Relaxed structures: Fm-3m Pt(111) on R-3c IrF3(0001)

6 cells of Pt(111) on 2 of IrF3(0001), with [1-21] along [1-210]; the film is strained by +1.4% and +1.4% in the plane and −1.7% along its normal. The learned potential PET-MAD placed the film on the substrate, for up to three pairs of terminations. DFT then relaxed up to 6 Å on each side of the interface, with the rest of the substrate held and the rest of the film rigid, and the same atoms of each slab alone.

The interface (F48Ir16Pt36), relaxed in r2SCAN+rVV10:
100
Lattice="4.8882 0 0 0 8.4665 0 0 0 44.8" pbc="T T F"
F 0.985 0.244 7.219
F 1.839 3.008 7.347
Ir 0.125 2.086 7.475
F 3.359 0.984 7.586
F 4.171 3.898 7.666
F 1.792 5.57 7.666
F 3.893 6.98 7.851
Ir 2.514 4.221 8.773
Ir 4.641 8.421 8.776
F 0.835 4.272 9.896
F 0.78 7.122 9.915
F 3.284 2.744 9.967
F 0.733 1.344 10.082
F 3.208 5.597 10.053
F 3.212 8.319 10.138
Ir 0.009 5.655 11.123
Ir 2.426 1.391 11.171
F 1.579 0 12.302
F 4.099 1.367 12.302
F 1.655 2.866 12.302
F 4.023 4.233 12.302
F 1.655 5.601 12.302
F 4.099 7.099 12.302
Ir 0 2.822 13.435
Ir 2.444 7.056 13.435
F 3.234 0.044 14.569
F 0.865 1.411 14.569
F 3.234 2.778 14.569
F 0.789 4.277 14.569
F 3.309 5.644 14.569
F 0.789 7.012 14.569
Ir 0 0 15.703
Ir 2.444 4.233 15.703
F 4.099 1.455 16.836
F 1.579 2.822 16.836
F 4.099 4.19 16.836
F 1.655 5.688 16.836
F 4.023 7.056 16.836
F 1.655 8.423 16.836
Ir 2.444 1.411 17.97
Ir 0 5.644 17.97
F 0.793 1.385 19.101
F 3.238 2.862 19.098
F 0.876 4.282 19.142
F 3.242 5.6 19.122
F 0.792 7.085 19.124
F 3.28 8.418 19.071
Ir 0.004 2.844 20.234
Ir 2.443 7.04 20.278
F 4.04 1.355 21.253
F 1.673 2.885 21.334
F 1.643 0.029 21.39
F 4.08 4.285 21.362
F 4.068 6.978 21.439
F 1.623 5.715 21.544
Ir 4.877 8.464 22.512
Ir 2.478 4.237 22.611
F 0.835 1.473 23.505
F 3.317 2.737 23.551
F 3.209 8.432 23.557
F 1.003 4.217 23.83
F 0.68 7.225 23.815
F 3.31 5.373 23.908
Ir 2.422 1.385 24.866
Pt 1.487 3.007 26.447
Pt 3.943 4.265 26.399
Pt 1.531 5.626 26.36
Pt 3.935 7.04 26.411
Pt 1.468 8.242 26.435
Pt 4.237 1.415 26.495
Pt 2.374 1.419 28.59
Pt 4.816 2.865 28.7
Pt 2.393 4.26 28.699
Pt 4.846 5.655 28.676
Pt 2.397 7.043 28.691
Pt 4.825 8.455 28.709
Pt 3.191 0.028 30.881
Pt 0.757 1.429 30.864
Pt 3.193 2.825 30.885
Pt 0.776 4.248 30.894
Pt 3.235 5.66 30.89
Pt 0.779 7.069 30.892
Pt 1.589 0.015 33.083
Pt 4.033 1.427 33.083
Pt 1.589 2.838 33.083
Pt 4.033 4.249 33.083
Pt 1.589 5.66 33.083
Pt 4.033 7.071 33.083
Pt 4.847 0.017 35.291
Pt 2.403 1.428 35.291
Pt 4.847 2.839 35.291
Pt 2.403 4.25 35.291
Pt 4.847 5.661 35.291
Pt 2.403 7.072 35.291
Pt 3.218 0.02 37.538
Pt 0.774 1.431 37.538
Pt 3.218 2.842 37.538
Pt 0.774 4.253 37.538
Pt 3.218 5.664 37.538
Pt 0.774 7.075 37.538

The strained slab of Fm-3m Pt(111) alone (Pt36), relaxed in r2SCAN+rVV10:
36
Lattice="4.8882 0 0 0 8.4665 0 0 0 25.6" pbc="T T F"
Pt 1.552 0.031 7.276
Pt 3.994 1.443 7.277
Pt 1.55 2.853 7.277
Pt 3.995 4.265 7.277
Pt 1.55 5.677 7.276
Pt 3.995 7.087 7.276
Pt 4.817 0.027 9.519
Pt 2.372 1.439 9.52
Pt 4.815 2.85 9.52
Pt 2.372 4.261 9.519
Pt 4.817 5.672 9.52
Pt 2.374 7.083 9.52
Pt 3.196 0.025 11.711
Pt 0.751 1.436 11.711
Pt 3.195 2.847 11.711
Pt 0.752 4.258 11.711
Pt 3.196 5.669 11.711
Pt 0.751 7.08 11.711
Pt 1.576 0.024 13.904
Pt 4.02 1.435 13.904
Pt 1.576 2.846 13.904
Pt 4.02 4.257 13.904
Pt 1.576 5.668 13.904
Pt 4.02 7.08 13.904
Pt 4.834 0.025 16.112
Pt 2.389 1.436 16.112
Pt 4.834 2.847 16.112
Pt 2.389 4.258 16.112
Pt 4.834 5.67 16.112
Pt 2.389 7.081 16.112
Pt 3.205 0.028 18.359
Pt 0.761 1.439 18.359
Pt 3.205 2.85 18.359
Pt 0.761 4.262 18.359
Pt 3.205 5.673 18.359
Pt 0.761 7.084 18.359

The interface (F48Ir16Pt36), relaxed in r2SCAN+rVV10:
100
Lattice="4.8882 0 0 0 8.4665 0 0 0 44.8" pbc="T T F"
F 3.887 3.085 7.231
F 3.041 5.854 7.308
Ir 4.754 4.928 7.469
F 1.517 3.816 7.594
F 0.719 6.734 7.65
F 3.094 8.405 7.647
F 0.977 1.347 7.833
Ir 0.244 2.783 8.777
Ir 2.38 7.048 8.754
F 4.108 1.48 9.907
F 4.062 7.103 9.882
F 1.608 5.569 9.959
F 1.685 8.415 10.043
F 1.693 2.677 10.122
F 4.16 4.165 10.082
Ir 4.886 0.01 11.113
Ir 2.465 4.212 11.158
F 0.789 1.455 12.288
F 3.309 2.822 12.288
F 0.789 4.19 12.288
F 3.234 5.688 12.288
F 0.865 7.056 12.288
F 3.234 8.423 12.288
Ir 2.444 1.411 13.421
Ir 0 5.644 13.421
F 1.579 0 14.555
F 4.099 1.367 14.555
F 1.655 2.866 14.555
F 4.023 4.233 14.555
F 1.655 5.601 14.555
F 4.099 7.099 14.555
Ir 0 2.822 15.689
Ir 2.444 7.056 15.689
F 3.234 0.044 16.822
F 0.865 1.411 16.822
F 3.234 2.778 16.822
F 0.789 4.277 16.822
F 3.309 5.644 16.822
F 0.789 7.012 16.822
Ir 0 0 17.956
Ir 2.444 4.233 17.956
F 4.097 1.442 19.109
F 1.608 2.773 19.057
F 4.096 4.208 19.087
F 1.652 5.684 19.084
F 4.014 7.103 19.129
F 1.647 8.42 19.106
Ir 4.887 5.665 20.221
Ir 2.446 1.393 20.262
F 0.852 4.177 21.241
F 3.221 5.702 21.326
F 0.819 1.328 21.419
F 3.246 2.849 21.372
F 0.816 7.101 21.351
F 3.266 0.064 21.524
Ir 0.013 2.814 22.492
Ir 2.417 7.056 22.602
F 1.684 2.777 23.531
F 4.057 4.288 23.49
F 1.582 5.561 23.557
F 4.207 1.573 23.791
F 3.889 7.045 23.824
F 1.585 8.2 23.89
Ir 2.473 4.178 24.852
Pt 3.365 8.389 26.342
Pt 0.95 1.327 26.395
Pt 3.411 2.542 26.412
Pt 3.424 5.773 26.441
Pt 0.962 7.017 26.394
Pt 0.659 4.159 26.481
Pt 2.522 4.155 28.576
Pt 2.499 1.313 28.672
Pt 0.068 2.722 28.691
Pt 0.084 5.598 28.693
Pt 2.505 6.999 28.69
Pt 0.05 8.392 28.663
Pt 4.116 1.332 30.876
Pt 1.704 2.755 30.867
Pt 4.14 4.156 30.851
Pt 1.707 5.552 30.873
Pt 4.123 6.978 30.882
Pt 1.662 8.392 30.877
Pt 0.864 1.333 33.07
Pt 3.308 2.744 33.07
Pt 0.864 4.155 33.07
Pt 3.308 5.566 33.07
Pt 0.864 6.977 33.07
Pt 3.308 8.388 33.07
Pt 2.494 1.334 35.278
Pt 0.05 2.745 35.278
Pt 2.494 4.156 35.278
Pt 0.05 5.567 35.278
Pt 2.494 6.978 35.278
Pt 0.05 8.389 35.278
Pt 4.123 1.337 37.525
Pt 1.679 2.748 37.525
Pt 4.123 4.159 37.525
Pt 1.679 5.57 37.525
Pt 4.123 6.981 37.525
Pt 1.679 8.392 37.525
